Relaxed point defects in La2MgNbO6 (P21/c)

Each is one defect in a periodic cell, named by the atoms that it adds and removes. Nearby atoms may have rearranged, and its site needn't be the most stable one. Unless it was free, the lattice is the bulk crystal's, which may come from another functional.

One interstitial O atom (La16Mg8Nb8O49, net moment 6 μB), relaxed in r2SCAN with the lattice free:
81
Lattice="-5.7239 5.5882 -7.9286 -0.0335 -11.3111 -0.0725 -5.7437 -5.6214 7.9303" pbc="T T T"
O -5.228 -5.69 -5.976
La -5.736 -3.15 -6.006
O -5.249 0.009 -5.967
La -5.758 2.522 -5.957
O -6.922 -7.374 -4.411
O -6.954 -1.642 -4.41
O -7.402 -4.589 -4.348
O -7.402 1.091 -4.31
Mg -2.869 -8.53 -3.998
Nb -5.732 -5.726 -4.005
Mg -8.568 -2.91 -4.02
Nb -5.721 -0.042 -3.994
Mg -8.582 2.765 -3.961
O -4.077 -1.212 -3.706
O -4.026 -6.83 -3.639
O -4.537 -4.071 -3.6
O -4.511 1.568 -3.542
La -8.612 0.05 -2.098
La -2.854 0.101 -2.082
O -8.237 -8.664 -2.002
O -2.278 -8.596 -1.999
La -5.732 -8.355 -1.979
O -6.235 -5.785 -2.038
La -2.921 -5.39 -2
O -8.061 -2.871 -2.011
O -2.374 -2.872 -1.999
La -5.682 -2.599 -1.997
O -6.214 -0.095 -2.017
La -8.632 -5.448 -1.943
O -4.16 -9.848 -0.574
O -9.947 -1.396 -0.536
O -4.134 -7.032 -0.416
O -9.806 -6.912 -0.444
O -4.485 -4.065 -0.373
O -4.111 -1.289 -0.448
O -10.557 -9.38 -0.286
O -10.2 -4.076 -0.35
Mg -11.445 -11.304 -0.077
Mg -5.727 -11.236 -0.08
Nb -2.807 -8.542 -0.098
O -8.505 -10.587 0.032
Nb -8.55 -8.635 -0.041
Mg -11.461 -5.693 -0.04
Mg -5.777 -5.663 -0.042
Nb -8.603 -2.799 -0.02
Nb -2.87 -2.827 -0.012
O -6.554 -9.318 0.073
O -1.321 -7.261 0.287
O -7.283 -7.039 0.313
O -6.937 -1.647 0.348
O -1.245 -1.641 0.343
O -1.646 -10.061 0.422
O -1.637 -4.42 0.391
O -7.337 -4.34 0.397
La -2.838 -11.588 1.933
O -5.23 -11.169 1.927
O -9.032 -8.453 1.885
O -3.316 -8.381 1.86
La -8.592 -5.854 1.905
O -5.24 -5.661 1.947
La -8.562 -11.653 2.018
La -5.703 -8.534 2.025
La -2.819 -5.863 1.967
La -5.783 -3.093 1.965
O -9.12 -2.779 1.984
O -3.38 -2.778 1.965
O -6.896 -12.945 3.497
O -7.41 -10.153 3.625
O -6.991 -7.224 3.573
O -7.421 -4.507 3.612
Nb -5.728 -11.259 3.899
Mg -8.607 -8.489 3.912
Nb -5.748 -5.62 3.938
O -4.035 -12.401 4.23
O -4.128 -6.857 4.18
O -4.526 -9.653 4.323
O -4.512 -4.056 4.329
La -5.616 -13.79 5.848
O -6.252 -11.3 5.883
La -5.705 -8.247 5.924
O -6.215 -5.693 5.92
